Relaxed surfaces of MnFeB (Cmcm)

Miller indices refer to the conventional cell with roughly a = 2.9 Å, b = 14.3 Å, c = 2.9 Å. A slab's termination, or an adsorbate's site, needn't be the most stable one. Unless it was free, the lattice is the bulk crystal's, which may come from another functional.

A (010) slab (4 B, 4 Fe and 4 Mn atoms), relaxed in r2SCAN:
12
Lattice="2.9359 0 0 0 2.9456 0 0 0 26.4938" pbc="T T F"
Mn 1.468 2.209 7.094
Fe 0 0.736 8.764
B 1.468 2.209 9.363
B 1.468 0.736 10.349
Fe 0 2.209 10.973
Mn 1.468 0.736 12.564
Mn 0 2.209 13.93
Fe 1.468 0.736 15.52
B 0 2.209 16.144
B 0 0.736 17.132
Fe 1.468 2.209 17.729
Mn 0 0.736 19.399

A (150) slab (24 B, 24 Fe and 24 Mn atoms), relaxed in r2SCAN:
72
Lattice="2.9456 0 0 0 19.9995 0 0 0 24.9788" pbc="T T F"
Mn 2.209 2.727 7.294
B 0.736 8.484 7.282
Mn 2.209 12.727 7.294
B 0.736 18.484 7.282
Fe 0.736 0.621 7.392
Mn 0.736 4.98 7.443
Fe 0.736 10.62 7.392
Mn 0.736 14.98 7.443
B 2.209 9.236 7.572
B 2.209 19.236 7.572
Fe 2.209 7.126 7.821
Fe 2.209 17.126 7.821
B 0.736 6.429 9.196
B 0.736 16.429 9.196
Mn 2.209 0.736 9.446
Mn 0.736 2.8 9.423
Fe 0.736 8.568 9.411
Mn 2.209 10.736 9.446
Mn 0.736 12.799 9.423
Fe 0.736 18.568 9.411
Fe 2.209 4.957 9.702
Fe 2.209 14.957 9.702
B 2.209 7.122 9.947
B 2.209 17.121 9.947
B 0.736 4.268 11.132
B 0.736 14.268 11.132
Fe 0.736 6.439 11.359
Fe 0.736 16.439 11.359
Mn 0.736 0.634 11.463
Mn 2.209 8.623 11.518
Mn 0.736 10.634 11.463
Mn 2.209 18.623 11.518
Fe 2.209 2.793 11.657
Fe 2.209 12.792 11.657
B 2.209 4.947 11.869
B 2.209 14.947 11.869
B 0.736 2.123 13.11
B 0.736 12.123 13.11
Fe 0.736 4.278 13.321
Fe 0.736 14.277 13.321
Mn 2.209 6.436 13.515
Mn 0.736 8.447 13.461
Mn 2.209 16.436 13.515
Mn 0.736 18.447 13.461
Fe 2.209 0.631 13.62
Fe 2.209 10.631 13.62
B 2.209 2.802 13.847
B 2.209 12.802 13.847
B 0.736 9.948 15.031
B 0.736 19.948 15.031
Fe 0.736 2.113 15.277
Fe 0.736 12.112 15.277
Mn 0.736 6.334 15.532
Mn 0.736 16.334 15.532
Mn 2.209 4.27 15.555
Fe 2.209 8.501 15.568
Mn 2.209 14.27 15.555
Fe 2.209 18.501 15.568
B 2.209 0.641 15.782
B 2.209 10.641 15.782
Fe 0.736 9.944 17.157
Fe 0.736 19.944 17.157
B 0.736 7.834 17.407
B 0.736 17.833 17.407
Mn 2.209 2.09 17.536
Mn 2.209 12.09 17.536
Fe 2.209 6.449 17.586
Fe 2.209 16.449 17.586
Mn 0.736 4.343 17.685
B 2.209 8.586 17.697
Mn 0.736 14.343 17.685
B 2.209 18.586 17.697

A (170) slab (28 B, 28 Fe and 28 Mn atoms), relaxed in r2SCAN:
84
Lattice="2.9456 0 0 0 24.6342 0 0 0 25.2788" pbc="T T F"
Mn 0.736 7.022 7.186
Mn 0.736 19.339 7.186
B 0.736 10.566 7.477
B 0.736 22.883 7.477
Fe 2.209 9.134 7.794
Fe 2.209 21.451 7.794
Fe 0.736 0.35 7.916
B 2.209 11.262 7.893
Fe 0.736 12.667 7.916
B 2.209 23.58 7.893
Mn 2.209 2.455 8.134
Mn 2.209 14.772 8.134
Mn 0.736 4.652 8.704
Mn 0.736 16.97 8.704
B 0.736 8.269 9.074
B 0.736 20.586 9.074
Fe 2.209 6.742 9.375
Fe 2.209 19.06 9.375
Fe 0.736 10.343 9.597
Fe 0.736 22.66 9.597
B 2.209 8.835 9.922
B 2.209 21.152 9.922
Mn 2.209 0.166 9.967
Mn 2.209 12.483 9.967
Mn 0.736 2.225 10.27
Mn 0.736 14.542 10.27
B 0.736 5.844 10.667
B 0.736 18.161 10.667
Fe 2.209 4.308 10.926
Fe 2.209 16.625 10.926
Fe 0.736 7.95 11.221
Fe 0.736 20.267 11.221
B 2.209 6.39 11.499
B 2.209 18.707 11.499
Mn 2.209 10.077 11.696
Mn 2.209 22.394 11.696
Mn 0.736 12.068 11.933
Mn 0.736 24.385 11.933
B 0.736 3.4 12.213
B 0.736 15.717 12.213
Fe 2.209 1.85 12.466
Fe 2.209 14.167 12.466
Fe 0.736 5.498 12.812
Fe 0.736 17.815 12.812
B 2.209 3.948 13.066
B 2.209 16.265 13.066
Mn 2.209 7.597 13.346
Mn 2.209 19.914 13.346
Mn 0.736 9.588 13.583
Mn 0.736 21.905 13.583
B 0.736 0.958 13.78
B 0.736 13.275 13.78
Fe 2.209 11.715 14.057
Fe 2.209 24.032 14.057
Fe 0.736 3.04 14.353
Fe 0.736 15.357 14.353
B 2.209 1.504 14.612
B 2.209 13.821 14.612
Mn 2.209 5.123 15.009
Mn 2.209 17.44 15.009
Mn 0.736 7.182 15.312
Mn 0.736 19.499 15.312
B 0.736 10.83 15.357
B 0.736 23.147 15.357
Fe 2.209 9.322 15.681
Fe 2.209 21.639 15.681
Fe 0.736 0.605 15.904
Fe 0.736 12.923 15.904
B 2.209 11.396 16.205
B 2.209 23.714 16.205
Mn 2.209 2.695 16.574
Mn 2.209 15.012 16.574
Mn 0.736 4.893 17.145
Mn 0.736 17.21 17.145
Fe 2.209 6.998 17.362
B 0.736 8.403 17.386
Fe 2.209 19.315 17.362
B 0.736 20.72 17.386
Fe 0.736 10.531 17.485
Fe 0.736 22.848 17.485
B 2.209 9.099 17.802
B 2.209 21.416 17.802
Mn 2.209 0.326 18.093
Mn 2.209 12.643 18.093
